Relaxed structures: amorphous La90Ti10 oxide

A learned potential made each cell by melting and quenching, and DFT then relaxed it at 0 K.

A cell of the glass, with its volume free (La36O62Ti4), relaxed in r2SCAN+rVV10:
102
Lattice="11.9996 0 0 0 11.9996 0 0 0 11.9996" pbc="T T T"
O 10.368 10.834 0.222
O 0.496 7.672 0.353
La 10.011 2.511 0.518
O 2.002 4.558 0.512
O 2.3 10.189 0.488
Ti 0.606 5.746 0.601
La 10.16 8.541 0.649
O 8.517 0.557 0.921
La 6.544 1.798 0.908
O 11.057 4.841 0.903
La 6.036 8.769 0.997
La 4.442 4.924 1.102
O 6.285 6.552 1.5
La 3.614 11.722 1.606
La 1.493 2.529 1.857
La 8.009 5.205 2.032
La 2.271 8.35 1.987
Ti 9.829 11.573 1.983
O 11.186 0.737 2.168
O 6.28 3.625 2.32
O 9.663 6.975 2.254
O 0.974 6.186 2.485
O 4.358 9.663 2.628
O 5.657 0.623 2.68
O 9.469 3.347 2.737
O 3.497 3.494 2.675
O 10.466 9.969 2.785
O 3.844 6.664 2.913
O 7.279 9.019 3.001
O 2.032 0.659 3.216
La 10.995 5.179 3.448
O 8.878 11.998 3.599
O 0.729 3.668 4.039
O 1.544 9.5 4.013
La 2.552 5.236 4.108
La 5.774 7.323 4.106
La 5.216 2.457 4.163
La 9.36 8.231 4.191
La 6.859 10.972 4.239
La 0.134 11.438 4.2
O 7.904 6.228 4.39
La 9.418 2.071 4.695
La 3.568 10.634 4.944
O 11.165 6.903 5.017
O 5.38 9.203 5.445
O 7.184 2.827 5.508
O 3.604 3.489 5.518
O 5.402 0.355 5.554
O 11.382 1.332 5.739
La 1.574 2.225 5.731
O 9.985 4.201 5.755
O 1.905 11.967 5.818
O 8.36 9.654 5.872
La 0.836 8.229 6.022
O 2.048 6.191 6.19
O 5.416 6.194 6.22
La 7.863 4.925 6.448
O 11.189 10.261 6.397
O 2.755 9.436 6.812
O 8.824 0.319 6.879
La 11.844 5.125 6.968
Ti 9.43 10.572 6.975
La 6.629 1.364 7.413
La 4.684 8.202 7.44
La 3.787 4.691 7.48
O 1.655 3.619 7.65
O 11.783 7.152 7.898
La 1.448 11.321 7.963
O 8.158 3.013 8.176
La 10.336 1.827 8.289
O 5.134 2.934 8.386
O 9.042 10.103 8.701
O 8.283 5.885 8.762
O 11.127 3.889 8.913
O 3.488 11.671 9.032
O 0.579 1.104 9.176
O 2.968 7.714 9.249
O 5.462 6.235 9.333
O 5.722 9.14 9.275
La 7.847 8.123 9.46
La 6.771 3.99 9.832
La 0.471 7.895 9.915
O 1.069 10.151 9.907
O 3.203 4.89 9.959
O 6.754 1.198 10.122
La 1.258 3.461 10.103
Ti 3.921 6.521 10.234
La 4.361 1.37 10.284
La 9.996 5.3 10.329
O 9.961 1.037 10.397
O 10.055 7.561 10.523
La 3.644 9.896 10.474
O 0.357 5.623 10.659
La 8.321 11.489 10.722
La 0.382 11.974 11.324
O 5.281 3.281 11.589
O 7.9 9.123 11.635
O 8.336 4.063 11.734
O 5.052 11.422 11.757
O 0.129 2.332 11.869
O 4.029 7.392 11.875
O 2.612 1.24 11.986

A cell of the glass, with its volume free (La36O62Ti4), relaxed in r2SCAN+rVV10:
102
Lattice="11.9917 0 0 0 11.9917 0 0 0 11.9917" pbc="T T T"
O 0.36 5.665 0.048
La 4.665 9.892 0.033
O 4.695 7.547 0.103
O 10.046 8.576 0.19
La 2.451 6.747 0.376
O 9.639 2.915 0.513
O 2.136 9.05 0.479
La 10.814 10.693 0.827
La 0.044 3.582 0.9
La 7.456 4.367 0.947
O 5.876 11.817 0.906
La 2.113 0.275 0.996
O 5.119 4.622 1.276
O 7.176 2.034 1.597
O 7.579 6.519 1.648
O 4.114 1.859 1.736
O 6.176 9.185 2.031
Ti 5.718 1.09 2.098
O 0.696 10.912 2.341
La 5.351 6.928 2.363
O 3.754 10.698 2.383
O 9.377 11.758 2.358
O 2.957 6.673 2.739
O 1.618 2.651 2.779
O 10.989 4.178 2.874
La 3.555 4.03 3.029
La 9.338 2.109 3.098
La 2.097 9.277 3.103
O 8.047 4.227 3.238
Ti 5.459 10.156 3.361
O 5.495 0.154 3.693
La 9.625 5.907 3.941
La 3.141 0.781 4.161
O 4.516 8.874 4.285
O 9.076 8.272 4.395
O 4.757 2.857 4.61
O 5.489 5.97 4.567
La 9.28 10.575 4.602
La 0.36 3.417 4.705
O 6.848 10.225 4.702
O 7.931 1.859 4.948
O 2.219 10.785 4.941
O 10.856 1.164 4.99
O 2.481 4.54 5.061
La 6.843 4.021 5.195
O 10.007 3.874 5.489
La 6.989 7.908 5.547
O 1.73 1.819 5.699
O 11.278 6.141 5.654
La 3.416 6.555 5.677
La 6.36 0.413 5.947
O 8.034 5.92 6.047
O 10.943 10.126 6.237
O 4.02 0.613 6.32
O 1.922 8.226 6.348
La 0.497 11.889 6.267
La 3.46 3.062 6.746
La 3.554 9.897 6.691
La 9.499 1.861 6.818
La 11.658 8.07 6.946
O 8.503 11.647 6.853
Ti 10.726 4.865 6.966
O 5.124 7.944 7.166
O 0.219 3.92 7.263
O 6.134 2.648 7.424
O 5.519 11.051 7.702
O 3.341 5.363 7.759
O 8.431 8.439 7.77
O 9.274 4.046 7.991
O 11.159 0.634 8.142
O 2.012 11.24 8.235
O 10.908 6.182 8.421
La 8.193 6.218 8.527
La 9.854 10.735 8.645
La 6.564 9.429 8.785
La 4.07 0.315 8.98
O 2.837 2.437 9.036
Ti 6.757 2.63 9.165
La 1.445 4.917 9.227
O 11.495 9.121 9.159
O 8.319 1.743 9.433
La 4.33 6.91 9.456
O 4.059 9.303 9.568
La 0.807 1.315 9.782
O 6.631 7.315 9.853
O 1.731 7.268 9.962
O 6.978 4.163 10.062
La 1.696 9.723 10.124
O 5.685 1.643 10.279
O 11.855 3.368 10.252
La 9.642 3.666 10.302
La 11.162 7.211 10.707
O 3.269 5.065 10.758
O 9.118 6.046 10.818
O 9.592 11.397 10.903
O 6.893 10.159 10.959
O 3.28 11.673 11.053
La 4.017 3.072 11.439
O 0.502 11.636 11.387
La 7.765 0.411 11.592
O 1.881 2.327 11.842
La 7.824 8.003 11.936

A cell of the glass, with its volume free (La36O62Ti4), relaxed in r2SCAN+rVV10:
102
Lattice="11.8842 0 0 0 11.8842 0 0 0 11.8842" pbc="T T T"
O 8.39 2.444 0.097
O 9.618 5.329 0.158
O 11.064 0.998 0.62
O 9.982 8.442 0.743
O 3.529 0.434 0.771
Ti 8.075 8.179 0.847
O 6.143 8.175 1.075
O 2.961 3.143 1.167
La 5.665 10.594 1.154
La 7.841 4.341 1.275
O 0.506 4.491 1.431
La 8.945 0.594 1.568
La 11.103 6.468 1.578
Ti 3.157 7.306 1.646
O 7.977 9.932 1.627
La 0.888 2.08 1.698
O 6.589 0.749 1.923
O 3.734 8.99 1.874
La 1.959 10.478 1.943
O 8.241 7.031 2.274
O 11.404 10.54 2.266
La 4.602 2.132 2.357
O 1.523 7.162 2.507
O 4.139 6.153 2.632
O 9.215 2.865 2.91
O 6.377 3.547 3.085
La 2.069 4.84 3.334
La 9.517 9.273 3.297
O 1.949 0.586 3.461
La 5.955 8.026 3.485
O 5.434 10.2 3.591
O 0.435 3.052 3.814
O 9.106 11.71 4.096
La 7.522 1.738 4.231
O 3.574 3.312 4.226
O 10.78 6.439 4.228
O 1.75 9.787 4.434
La 11.734 11.424 4.458
La 10.347 3.992 4.559
La 5.425 4.896 4.693
O 7.808 8.754 4.813
La 0.831 7.693 5.075
La 3.771 10.869 5.095
O 4.653 7.03 5.313
O 10.899 9.365 5.252
O 5.853 0.667 5.473
La 1.718 2.265 5.617
O 1.659 5.417 5.65
O 8.553 2.884 5.954
O 7.306 5.959 6.012
La 7.289 10.657 6.147
La 9.188 7.355 6.274
O 11.426 3.147 6.48
O 0.223 0.327 6.586
O 5.377 3.846 6.677
O 5.084 9.792 6.731
O 3.185 0.402 6.834
O 11.704 7.592 7.236
La 5.654 7.544 7.25
La 9.975 1.367 7.382
La 5.002 1.677 7.423
O 9.261 10.974 7.469
O 2.456 3.012 7.672
La 0.044 5.137 7.681
O 7.66 8.566 7.673
La 11.429 9.967 7.722
La 7.625 4.279 7.754
La 3.483 4.995 7.854
O 9.524 5.733 7.991
O 6.508 11.796 8.412
La 1.559 0.878 8.805
O 1.72 10.319 8.79
La 4.344 10.522 8.898
O 8.806 2.447 9.049
O 1.83 6.014 9
O 5.603 5.621 9.054
O 4.073 8.203 9.1
O 6.162 3.005 9.217
O 11.22 0.7 9.345
La 8.097 9.979 9.528
O 10.445 9.153 9.693
O 3.853 0.918 9.806
O 11.566 4.336 9.815
La 1.773 8.189 10.051
O 3.595 3.978 10.153
La 10.019 6.71 10.217
La 7.023 1.26 10.472
Ti 5.359 4.096 10.463
La 10.442 2.536 10.719
O 5.822 10.037 10.684
La 5.478 7.368 10.856
O 7.907 7.811 10.877
O 1.609 2.081 11.031
La 1.579 4.791 11.145
O 8.708 11.551 11.187
O 0.196 6.843 11.308
Ti 3.43 1.819 11.38
La 11.021 10.489 11.617
O 5.251 2.531 11.693
O 6.172 5.183 11.69
O 3.161 6.884 11.746
O 1.307 9.819 11.774

A cell of the glass, with its volume free (La36O62Ti4), relaxed in r2SCAN+rVV10:
102
Lattice="11.9981 0 0 0 11.9981 0 0 0 11.9981" pbc="T T T"
La 5.739 4.213 0.072
La 9.028 6.825 0.206
La 2.62 7.179 0.303
O 7.253 1.591 0.373
O 8.07 10.398 0.405
La 10.757 3.202 0.528
La 2.391 3.454 0.544
La 6.035 9.251 0.636
O 4.408 2.247 0.846
O 0.801 1.665 1.029
O 9.055 4.677 1.037
O 3.818 5.366 1.117
La 11.668 9.411 1.107
O 0.454 4.684 1.278
O 4.958 11.108 1.438
O 4.188 8.226 1.599
O 7.238 7.448 1.769
La 8.753 0.186 1.89
O 10.357 7.728 2.035
O 1.291 8.171 2.126
O 11.005 11.331 2.227
O 6.143 4.117 2.336
O 10.042 2.266 2.45
La 0.023 6.218 2.893
La 5.227 6.354 2.957
La 3.318 9.873 3.01
La 4.847 1.939 3.111
La 8.347 4.013 3.128
La 0.46 1.65 3.329
O 2.66 2.755 3.355
La 8.624 7.758 3.65
O 8.613 10.321 3.638
O 7.209 1.152 3.749
O 9.953 5.653 3.931
O 5.308 8.907 3.956
O 1.069 11.59 4.31
O 4.386 11.76 4.298
O 7.17 6.065 4.416
La 10.828 10.734 4.484
La 6.58 10.811 4.605
O 0.269 3.218 5.007
O 5.834 3.006 5.149
O 4.267 5.911 5.094
O 0.878 5.955 5.096
O 2.576 9.175 5.183
O 10.59 8.609 5.258
Ti 7.312 1.983 5.424
O 8.878 2.891 5.356
La 2.448 3.935 5.485
La 10.843 4.738 5.892
La 2.734 11.677 5.988
La 4.536 8.305 6.081
La 6.176 5.161 6.317
La 0.798 7.892 6.255
O 6.946 9.327 6.435
O 7.423 0.441 6.465
O 2.768 1.867 6.609
O 10.802 11.919 6.579
La 9.096 8.278 7.222
O 7.399 3.036 7.53
O 4.295 10.282 7.486
O 11.106 6.705 7.575
La 9.47 1.59 7.742
O 7.833 6.431 7.765
O 5.035 6.778 7.795
O 10.331 3.663 7.881
O 1.761 4.293 7.929
O 4.785 3.851 7.997
Ti 11.647 11.146 8.002
O 1.443 11.154 8.059
La 6.38 11.035 8.21
O 1.987 7.924 8.255
O 10.904 9.53 8.357
Ti 6.004 2.716 8.656
O 5.16 1.129 8.921
La 2.873 2.197 8.866
La 3.268 5.781 9.025
O 7.987 9.344 9.073
O 11.013 0.181 9.317
La 8.541 4.819 9.279
La 11.981 4.319 9.421
La 6.243 7.73 9.435
O 8.009 0.526 9.527
La 3.046 9.808 9.543
La 11.893 7.697 9.722
O 6.892 3.154 10.204
O 9.599 2.926 10.345
O 0.962 2.513 10.435
O 10.326 5.841 10.385
O 5.406 10.245 10.352
O 3.774 3.819 10.536
O 1.388 6.002 10.503
O 4.087 7.661 10.5
La 9.311 10.551 10.497
O 2.859 0.208 10.576
O 7.122 6.135 10.806
Ti 8.359 1.683 10.925
La 0.681 0.359 11.202
O 1.227 9.451 11.177
O 10.393 8.644 11.29
La 5.041 0.451 11.527
O 9.751 0.731 11.759

A cell of the glass, with its volume free (La36O62Ti4), relaxed in r2SCAN+rVV10:
102
Lattice="12.0104 0 0 0 12.0104 0 0 0 12.0104" pbc="T T T"
O 1.269 8.655 0.134
O 7.684 3.416 0.298
La 8.42 5.633 0.313
O 7.091 7.537 0.306
O 10.602 9.21 0.327
O 4.02 8.911 0.384
Ti 0.087 10.243 0.491
O 11.294 12.009 0.541
La 3.343 3.902 0.608
O 10.603 5.922 0.633
La 8.238 9.609 0.65
O 1.483 2.276 1.047
O 7.714 0.004 1.096
O 4.523 6.13 1.371
La 11.718 4.048 1.496
O 4.87 2.416 1.633
O 3.791 11.632 1.687
O 1.711 5.174 1.862
La 2.373 7.349 1.851
Ti 4.357 9.952 1.863
O 6.181 9.796 2.049
O 10.335 2.22 2.283
O 0.504 10.205 2.284
O 7.522 5.418 2.594
La 6.196 7.379 2.63
O 8.67 8.038 2.573
La 6.776 3.205 2.653
La 11.87 0.458 2.852
O 3.703 8.958 3.224
La 10.73 8.702 3.283
La 7.544 11.43 3.354
O 10.006 10.967 3.5
La 3.62 1.418 3.551
O 1.123 7.679 3.737
O 10.807 4.666 3.804
O 5.458 0.093 4.128
O 7.913 1.606 4.063
O 1.838 0.065 4.314
O 5.291 3.067 4.453
La 8.981 6.148 4.469
La 9.907 2.718 4.641
La 1.718 9.759 4.758
O 1.929 3.336 4.954
La 0.823 5.589 5.04
O 6.428 8.081 4.991
O 10.985 7.013 5.138
O 11.296 0.971 5.177
O 9.265 8.909 5.251
O 8.279 4.166 5.572
O 7.43 10.734 5.794
La 9.912 11.139 5.877
La 6.546 1.756 6.044
La 4.952 10.959 6.04
Ti 7.625 8.803 6.117
O 3.79 1.225 6.203
La 3.968 3.975 6.197
La 1.274 1.608 6.391
O 2.77 6.062 6.428
O 3.245 9.53 6.397
O 11.908 9.983 6.367
O 5.55 5.668 6.736
O 8.422 7.112 6.956
La 4.473 7.612 6.962
O 8.71 1.062 7.078
La 10.92 7.799 7.289
O 0.076 5.665 7.537
La 7.47 4.963 7.572
O 11.17 2.533 7.74
O 6.507 9.003 7.695
O 5.766 0.152 7.77
O 5.857 3.119 7.871
O 2.581 3.277 8.052
O 9.473 9.786 8.111
Ti 9.655 1.859 8.41
O 1.488 0.401 8.548
La 3.812 1.192 8.726
La 11.767 10.794 8.781
La 2.397 5.46 8.877
La 7.584 11.372 8.874
O 8.821 3.351 9.07
O 0.421 8.683 9.189
La 11.069 4.488 9.264
O 3.721 7.587 9.281
La 8.011 7.937 9.29
O 9.971 6.666 9.549
O 10.004 0.504 9.605
O 6.983 5.786 10.009
La 6.265 3.351 10.233
O 4.148 11.372 10.307
La 2.778 9.581 10.352
O 7.133 1.133 10.463
O 0.853 5.329 10.545
O 7.581 9.801 10.543
O 4.111 4.93 10.652
O 4.281 2.185 10.855
O 0.93 10.969 10.936
La 0.779 1.333 11.119
La 5.093 6.894 11.15
La 11.699 7.324 11.078
O 11.089 2.876 11.244
La 5.339 0.477 12.003
La 9.184 1.495 11.968
